Relaxed structures from a DFT study of gaseous ScBr2(NH2); name: amidodibromoscandium

They can include metastable forms and fragments. An ion may have rearranged or come apart. Learned potentials proposed many of the starting structures.

The neutral form of ScBr2(NH2) (2 Br, 2 H, 1 N and 1 Sc atoms, singlet), relaxed in ωB97X-D3(BJ):
6
pbc="F F F"
Sc 0.716 -0.147 -0.343
Br 1.167 -2.479 -0.933
Br 2.168 1.798 -0.663
N -1.001 0.204 0.479
H -1.347 1.115 0.756
H -1.702 -0.492 0.705

The cation of ScBr2(NH2) (2 Br, 2 H, 1 N and 1 Sc atoms, charge +1, doublet), relaxed in ωB97X-D3(BJ):
6
pbc="F F F"
Sc 0.509 -0.21 -1.135
Br 1.527 -2.281 -0.681
Br 1.525 1.796 -0.391
N -0.977 0.128 0.41
H -0.823 -0.219 1.361
H -1.761 0.785 0.436

The anion of ScBr2(NH2) (2 Br, 2 H, 1 N and 1 Sc atoms, charge -1, doublet), relaxed in ωB97X-D3(BJ):
6
pbc="F F F"
Sc 0.731 -0.214 -0.353
Br 1.083 -2.714 -0.84
Br 2.379 1.705 -0.823
N -1.05 0.306 0.505
H -1.342 1.242 0.754
H -1.8 -0.325 0.757

The neutral form of ScBr(NH2) (1 Br, 2 H, 1 N and 1 Sc atoms, doublet), relaxed in ωB97X-D3(BJ):
5
pbc="F F F"
Sc 0.802 -0.2 -0.77
Br 0.352 -1.976 -2.427
N -0.193 0.601 0.735
H -1.19 0.747 0.831
H 0.229 0.828 1.63

The cation of ScBr(NH2) (1 Br, 2 H, 1 N and 1 Sc atoms, charge +1, singlet), relaxed in ωB97X-D3(BJ):
5
pbc="F F F"
Sc -0.868 -0.86 -0.344
Br 0.722 -2.073 -1.582
N -0.131 0.663 0.479
H -0.575 1.365 1.065
H 0.853 0.905 0.382

The anion of ScBr(NH2) (1 Br, 2 H, 1 N and 1 Sc atoms, charge -1, singlet), relaxed in ωB97X-D3(BJ):
5
pbc="F F F"
Sc -0.57 -0.916 0.351
Br -2.452 -1.737 -1.15
N 0.725 0.605 0.226
H 1.371 0.704 1.007
H 0.925 1.343 -0.434
